Relaxed structures: Pm-3m HoMg(100) on Pmc21 AlGaN2(100) [wurtzite (11-20)]

2 cells of HoMg(100) on 1 of AlGaN2(100), with [01-1] along [001]; the film is strained by +2.1% and −4.4% in the plane and +2.0% along its normal. The learned potential PET-MAD placed the film on the substrate, for up to three pairs of terminations. DFT then relaxed up to 6 Å on each side of the interface, with the rest of the substrate held and the rest of the film rigid, and the same atoms of each slab alone.

The interface (12 Al, 12 Ga, 8 Ho, 8 Mg and 24 N atoms), relaxed in r2SCAN+rVV10:
64
Lattice="5.0877 0 0 0 5.4351 0 0 0 46.08" pbc="T T F"
N 3.234 1.844 6.545
N 0.689 3.591 6.545
Al 4.994 1.993 6.757
Al 2.449 3.441 6.76
N 0.597 0.937 8.113
Ga 2.554 0.9 8.061
Ga 0.01 4.534 8.063
N 3.14 4.497 8.115
Al 0.003 1.819 9.704
N 3.195 1.841 9.679
N 0.65 3.593 9.679
Al 2.546 3.615 9.705
N 0.588 0.94 11.257
Ga 2.547 0.913 11.253
Ga 0.003 4.521 11.253
N 3.132 4.494 11.257
Al 0 1.816 12.822
N 3.199 1.854 12.822
N 0.655 3.581 12.822
Al 2.544 3.619 12.822
N 0.58 0.944 14.393
Ga 2.542 0.915 14.393
N 3.124 4.491 14.393
Ga 5.086 4.52 14.393
Al 0 1.816 15.963
N 3.199 1.854 15.963
N 0.655 3.581 15.963
Al 2.544 3.619 15.963
N 0.58 0.944 17.534
Ga 2.542 0.915 17.534
N 3.124 4.491 17.534
Ga 5.086 4.52 17.534
Al 5.085 1.817 19.102
N 3.193 1.85 19.11
N 0.649 3.585 19.11
Al 2.541 3.619 19.102
N 0.584 0.937 20.66
Ga 2.539 0.914 20.689
N 3.128 4.498 20.66
Ga 5.083 4.521 20.689
Al 0.008 1.797 22.234
Al 2.552 3.638 22.234
N 3.209 1.873 22.255
N 0.665 3.563 22.255
N 0.618 0.88 23.737
N 3.162 4.556 23.737
Ga 2.589 1.018 23.892
Ga 0.045 4.417 23.893
Ho 0.205 1.421 25.768
Ho 2.748 4.016 25.768
Mg 2.726 1.283 27.704
Mg 0.182 4.154 27.704
Ho 0.18 1.391 29.56
Ho 2.724 4.046 29.561
Mg 2.721 1.36 31.469
Mg 0.177 4.077 31.469
Ho 0.177 1.36 33.389
Ho 2.721 4.077 33.389
Mg 2.723 1.36 35.321
Mg 0.179 4.078 35.321
Ho 0.178 1.358 37.288
Ho 2.721 4.076 37.288
Mg 2.723 1.358 39.3
Mg 0.179 4.076 39.3

The strained slab of Pm-3m HoMg(100) alone (8 Ho and 8 Mg atoms), relaxed in r2SCAN+rVV10:
16
Lattice="5.0877 0 0 0 5.4351 0 0 0 26.88" pbc="T T F"
Ho 0.172 1.364 6.769
Ho 2.716 4.082 6.769
Mg 2.716 1.364 8.604
Mg 0.172 4.082 8.604
Ho 0.172 1.364 10.486
Ho 2.716 4.082 10.486
Mg 2.716 1.364 12.429
Mg 0.172 4.082 12.429
Ho 0.172 1.364 14.349
Ho 2.716 4.082 14.349
Mg 2.718 1.365 16.282
Mg 0.174 4.082 16.282
Ho 0.172 1.362 18.248
Ho 2.716 4.08 18.248
Mg 2.717 1.362 20.26
Mg 0.174 4.08 20.26

The interface (12 Al, 12 Ga, 8 Ho, 8 Mg and 24 N atoms), relaxed in r2SCAN+rVV10:
64
Lattice="5.0877 0 0 0 5.4351 0 0 0 46.08" pbc="T T F"
N 0.616 0.947 6.54
N 3.158 4.485 6.54
Ga 2.424 0.736 6.72
Ga 4.968 4.695 6.72
Al 0.004 1.836 8.048
Al 2.545 3.597 8.047
N 3.204 1.845 8.073
N 0.656 3.588 8.074
N 0.579 0.953 9.65
N 3.122 4.481 9.649
Ga 2.541 0.906 9.673
Ga 5.083 4.528 9.674
N 3.194 1.85 11.223
Al 5.086 1.818 11.224
N 0.649 3.585 11.223
Al 2.541 3.617 11.224
N 0.58 0.944 12.792
Ga 2.542 0.915 12.792
N 3.124 4.491 12.792
Ga 5.086 4.52 12.792
Al 0 1.816 14.363
N 3.199 1.854 14.363
N 0.655 3.581 14.363
Al 2.544 3.619 14.363
N 0.58 0.944 15.934
Ga 2.542 0.915 15.934
N 3.124 4.491 15.934
Ga 5.086 4.52 15.934
Al 0 1.816 17.505
N 3.199 1.854 17.505
N 0.655 3.581 17.505
Al 2.544 3.619 17.505
N 0.584 0.94 19.073
Ga 2.542 0.916 19.075
N 3.127 4.495 19.073
Ga 5.086 4.519 19.075
Al 5.087 1.815 20.644
N 3.197 1.853 20.641
N 0.653 3.582 20.641
Al 2.543 3.62 20.644
N 0.592 0.923 22.207
Ga 2.545 0.925 22.223
Ga 0.001 4.51 22.223
N 3.136 4.512 22.206
Al 0.006 1.784 23.775
N 3.211 1.882 23.76
N 0.667 3.553 23.76
Al 2.55 3.651 23.775
Ho 2.785 1.281 25.828
Ho 0.241 4.154 25.828
Mg 0.217 1.443 27.738
Mg 2.761 3.992 27.738
Ho 2.759 1.325 29.612
Ho 0.215 4.111 29.612
Mg 0.211 1.359 31.53
Mg 2.755 4.076 31.53
Ho 2.755 1.359 33.45
Ho 0.211 4.076 33.45
Mg 0.213 1.359 35.382
Mg 2.757 4.077 35.382
Ho 2.756 1.357 37.349
Ho 0.212 4.075 37.349
Mg 0.213 1.357 39.361
Mg 2.757 4.075 39.361

The interface (12 Al, 12 Ga, 8 Ho, 8 Mg and 24 N atoms), relaxed in r2SCAN+rVV10:
64
Lattice="5.0877 0 0 0 5.4351 0 0 0 46.08" pbc="T T F"
N 3.234 1.844 6.693
N 0.689 3.591 6.693
Al 4.994 1.993 6.904
Al 2.449 3.441 6.908
Ga 2.554 0.9 8.209
Ga 0.01 4.534 8.21
N 0.597 0.937 8.261
N 3.14 4.497 8.262
N 3.195 1.841 9.827
N 0.65 3.593 9.827
Al 0.003 1.819 9.851
Al 2.546 3.615 9.852
N 0.588 0.94 11.404
Ga 2.547 0.913 11.401
Ga 0.003 4.521 11.401
N 3.132 4.494 11.405
Al 0 1.816 12.97
N 3.199 1.854 12.97
N 0.655 3.581 12.97
Al 2.544 3.619 12.97
N 0.58 0.944 14.54
Ga 2.542 0.915 14.54
N 3.124 4.491 14.54
Ga 5.086 4.52 14.54
Al 0 1.816 16.111
N 3.199 1.854 16.111
N 0.655 3.581 16.111
Al 2.544 3.619 16.111
N 0.58 0.944 17.682
Ga 2.542 0.915 17.682
N 3.124 4.491 17.682
Ga 5.086 4.52 17.682
Al 5.085 1.816 19.248
Al 2.542 3.619 19.248
N 3.194 1.851 19.26
N 0.65 3.585 19.26
N 0.584 0.935 20.806
Ga 2.54 0.918 20.835
N 3.128 4.501 20.806
Ga 5.084 4.519 20.835
Al 0.008 1.797 22.379
N 3.209 1.878 22.414
N 0.665 3.559 22.414
Al 2.552 3.64 22.379
N 0.624 0.872 23.874
N 3.168 4.566 23.873
Ga 2.541 0.943 23.996
Ga 5.084 4.496 23.996
Mg 0.047 1.731 25.575
Mg 2.591 3.709 25.575
Ho 2.661 1.355 27.747
Ho 0.117 4.088 27.747
Mg 0.12 1.372 29.62
Mg 2.664 4.072 29.62
Ho 2.673 1.364 31.488
Ho 0.129 4.081 31.488
Mg 0.129 1.364 33.408
Mg 2.673 4.081 33.408
Ho 2.67 1.365 35.364
Ho 0.126 4.082 35.364
Mg 0.13 1.367 37.317
Mg 2.673 4.084 37.317
Ho 2.673 1.364 39.215
Ho 0.129 4.081 39.215

The strained slab of Pm-3m HoMg(100) alone (8 Ho and 8 Mg atoms), relaxed in r2SCAN+rVV10:
16
Lattice="5.0877 0 0 0 5.4351 0 0 0 26.88" pbc="T T F"
Mg 0.125 1.371 6.655
Mg 2.668 4.086 6.655
Ho 2.668 1.369 8.686
Ho 0.125 4.089 8.687
Mg 0.124 1.372 10.627
Mg 2.668 4.086 10.627
Ho 2.668 1.37 12.537
Ho 0.124 4.088 12.537
Mg 0.124 1.37 14.457
Mg 2.668 4.088 14.457
Ho 2.664 1.371 16.413
Ho 0.121 4.089 16.413
Mg 0.124 1.373 18.366
Mg 2.668 4.091 18.366
Ho 2.668 1.371 20.264
Ho 0.124 4.088 20.264
